Relaxed surfaces of W2Al (I4/mmm)

Miller indices refer to the conventional cell with roughly a = 3.1 Å, c = 9.4 Å. A slab's termination, or an adsorbate's site, needn't be the most stable one. Unless it was free, the lattice is the bulk crystal's, which may come from another functional.

A (001) slab (4 Al and 8 W atoms), relaxed in r2SCAN with the first 6 atoms held:
12
Lattice="3.2608 0 0 0 3.2608 0 0 0 30.7579" pbc="T T F"
W 1.63 1.63 11.758
W 0 0 13.078
Al 1.63 1.63 14.612
W 0 0 16.146
W 1.63 1.63 17.466
Al 0 0 19
W 0 0 7.504
W 1.63 1.63 8.663
Al 0 0 10.253
W 1.63 1.63 20.468
W 0 0 21.891
Al 1.63 1.63 23.26

A (105) slab (20 Al and 40 W atoms), relaxed in r2SCAN:
60
Lattice="3.2608 0 0 0 18.5159 0 0 0 30.1951" pbc="T T F"
Al 0 0.165 7.481
W 1.63 2.24 8.122
W 0 11.58 8.124
W 0 4.303 8.579
W 1.63 13.553 8.58
Al 1.63 6.507 8.705
Al 0 15.782 8.654
W 0 8.552 9.513
W 1.63 17.8 9.471
W 1.63 10.66 9.866
W 0 1.417 9.983
Al 1.63 3.472 10.567
Al 0 12.709 10.577
W 0 5.606 10.899
W 1.63 14.873 10.889
W 1.63 7.743 11.354
W 0 16.982 11.373
Al 1.63 0.582 12.046
Al 0 9.895 12.018
W 0 2.789 12.631
W 1.63 12.06 12.627
W 1.63 4.865 12.944
W 0 14.127 12.944
Al 0 7.027 13.49
Al 1.63 16.287 13.48
W 1.63 9.196 14.135
W 0 18.458 14.155
W 1.63 1.997 14.558
W 0 11.245 14.551
Al 0 4.164 15.095
Al 1.63 13.413 15.1
W 1.63 6.332 15.644
W 0 15.58 15.637
W 1.63 17.635 16.04
W 0 8.381 16.06
Al 0 1.29 16.715
Al 1.63 10.55 16.705
W 1.63 3.45 17.251
W 0 12.712 17.251
W 0 5.517 17.568
W 1.63 14.788 17.564
Al 0 16.995 18.149
Al 1.63 7.682 18.177
W 1.63 0.595 18.822
W 0 9.834 18.841
W 0 2.704 19.306
W 1.63 11.971 19.296
Al 1.63 4.868 19.618
Al 0 14.105 19.628
W 1.63 16.16 20.212
W 0 6.917 20.329
W 1.63 9.025 20.683
W 0 18.292 20.724
Al 1.63 1.795 21.541
Al 0 11.07 21.49
W 0 4.024 21.615
W 1.63 13.273 21.617
W 1.63 5.997 22.071
W 0 15.337 22.073
Al 1.63 17.412 22.714
